Relaxed surfaces of ScPtZn2 (Pmmn)

Miller indices refer to the conventional cell with roughly a = 4.5 Å, b = 5.8 Å, c = 4.7 Å. A slab's termination, or an adsorbate's site, needn't be the most stable one. Unless it was free, the lattice is the bulk crystal's, which may come from another functional.

A (021) slab (10 Pt, 10 Sc and 20 Zn atoms), relaxed in r2SCAN:
40
Lattice="4.5392 0 0 0 11.0943 0 0 0 25.7234" pbc="T T F"
Zn 3.404 9.755 7.445
Pt 3.404 1.34 7.595
Zn 3.404 4.088 7.685
Sc 3.404 6.98 7.66
Zn 1.135 10.87 7.687
Sc 1.135 2.506 8.349
Zn 1.135 5.417 8.257
Pt 1.135 8.384 8.318
Sc 3.404 0.205 9.898
Pt 3.404 5.543 10.021
Zn 3.404 8.424 9.983
Zn 3.404 2.912 10.084
Zn 1.135 9.799 10.627
Sc 1.135 6.922 10.693
Pt 1.135 1.534 10.895
Zn 1.135 4.178 10.852
Zn 3.404 6.955 12.425
Pt 3.404 9.561 12.377
Zn 3.404 1.305 12.455
Sc 3.404 4.238 12.581
Sc 1.135 10.883 13.143
Zn 1.135 2.721 13.269
Pt 1.135 5.559 13.346
Zn 1.135 8.165 13.299
Pt 3.404 2.492 14.828
Zn 3.404 10.943 14.872
Sc 3.404 8.198 15.031
Zn 3.404 5.321 15.096
Zn 1.135 1.114 15.639
Zn 1.135 6.697 15.74
Pt 1.135 9.578 15.702
Sc 1.135 3.821 15.825
Sc 3.404 1.521 17.374
Pt 3.404 6.736 17.405
Zn 3.404 9.704 17.466
Zn 3.404 4.25 18.036
Zn 1.135 11.033 18.039
Pt 1.135 2.687 18.129
Sc 1.135 8.141 18.064
Zn 1.135 5.366 18.279

A (011) slab (6 Pt, 6 Sc and 12 Zn atoms), relaxed in r2SCAN:
24
Lattice="4.5392 0 0 0 7.4888 0 0 0 25.1362" pbc="T T F"
Zn 1.135 5.555 7.421
Sc 3.404 7.406 7.569
Zn 3.404 2.604 8.132
Pt 1.135 1.081 8.608
Pt 3.404 5.061 8.767
Zn 1.135 3.574 9.102
Sc 1.135 6.23 10.052
Zn 3.404 0.704 10.198
Sc 3.404 3.664 11.146
Zn 1.135 1.804 11.222
Zn 3.404 6.243 12.088
Pt 1.135 4.702 12.396
Pt 3.404 1.263 12.74
Zn 1.135 7.21 13.048
Zn 3.404 4.16 13.914
Sc 1.135 2.3 13.99
Zn 1.135 5.26 14.939
Sc 3.404 7.223 15.084
Zn 3.404 2.391 16.034
Pt 1.135 0.903 16.369
Pt 3.404 4.884 16.528
Zn 1.135 3.36 17.004
Sc 1.135 6.048 17.567
Zn 3.404 0.409 17.715

A (100) slab (6 Pt, 6 Sc and 12 Zn atoms), relaxed in r2SCAN:
24
Lattice="4.7258 0 0 0 5.8094 0 0 0 26.2479" pbc="T T F"
Zn 3.095 3.014 7.323
Zn 3.095 5.7 7.323
Sc 0.675 1.452 7.354
Pt 0.795 4.357 7.6
Zn 1.63 0.106 9.702
Pt 3.937 1.452 9.659
Zn 1.63 2.799 9.702
Sc 4.047 4.357 9.717
Sc 0.672 1.452 12.006
Zn 3.114 2.955 11.981
Pt 0.876 4.357 11.97
Zn 3.114 5.759 11.981
Sc 4.054 4.357 14.242
Zn 1.612 0.05 14.267
Pt 3.85 1.452 14.278
Zn 1.612 2.855 14.267
Sc 0.679 1.452 16.531
Zn 3.096 3.01 16.546
Zn 3.096 5.704 16.546
Pt 0.789 4.357 16.589
Pt 3.931 1.452 18.648
Zn 1.631 0.11 18.925
Zn 1.631 2.795 18.925
Sc 4.05 4.357 18.893

A (001) slab (6 Pt, 6 Sc and 12 Zn atoms), relaxed in r2SCAN:
24
Lattice="4.5392 0 0 0 5.8094 0 0 0 27.5358" pbc="T T F"
Zn 1.135 3.017 7.461
Zn 1.135 5.697 7.461
Sc 3.404 1.452 8.106
Pt 3.404 4.357 8.245
Sc 1.135 4.357 9.836
Pt 1.135 1.452 9.894
Zn 3.404 0.093 10.571
Zn 3.404 2.811 10.571
Zn 1.135 0.122 12.173
Zn 1.135 2.783 12.173
Pt 3.404 4.357 12.691
Sc 3.404 1.452 13.198
Sc 1.135 4.357 14.337
Pt 1.135 1.452 14.845
Zn 3.404 3.026 15.363
Zn 3.404 5.688 15.363
Zn 1.135 2.998 16.965
Zn 1.135 5.716 16.965
Pt 3.404 4.357 17.642
Sc 3.404 1.452 17.7
Pt 1.135 1.452 19.29
Sc 1.135 4.357 19.43
Zn 3.404 0.113 20.074
Zn 3.404 2.792 20.074

A (102) slab (10 Pt, 10 Sc and 20 Zn atoms), relaxed in r2SCAN:
40
Lattice="5.8094 0 0 0 10.2347 0 0 0 23.8026" pbc="T T F"
Zn 2.931 2.158 7.416
Zn 5.783 2.158 7.416
Zn 3.06 4.958 7.395
Zn 5.654 4.958 7.395
Sc 1.452 7.412 7.524
Sc 4.357 9.834 7.631
Pt 1.452 10.106 7.637
Pt 4.357 7.126 8.054
Pt 1.452 3.856 9.034
Sc 4.357 3.374 9.639
Zn 0.078 8.681 9.646
Zn 2.827 8.681 9.646
Sc 1.452 1.251 9.719
Zn 2.913 5.981 9.915
Zn 5.801 5.981 9.915
Pt 4.357 0.642 10.197
Pt 1.452 7.464 11.673
Sc 1.452 4.649 11.802
Zn 3.039 2.254 11.866
Zn 5.675 2.254 11.866
Zn 0.134 9.825 11.936
Zn 2.771 9.825 11.936
Sc 4.357 7.43 12.001
Pt 4.357 4.615 12.13
Pt 1.452 1.203 13.606
Zn 0.008 6.098 13.888
Zn 2.897 6.098 13.888
Sc 4.357 0.593 14.084
Zn 2.983 3.398 14.157
Zn 5.731 3.398 14.157
Sc 1.452 8.705 14.164
Pt 4.357 8.223 14.768
Pt 1.452 4.953 15.748
Pt 4.357 1.972 16.166
Sc 1.452 2.244 16.172
Sc 4.357 4.667 16.279
Zn 0.155 7.121 16.408
Zn 2.75 7.121 16.408
Zn 0.027 9.921 16.387
Zn 2.878 9.921 16.387
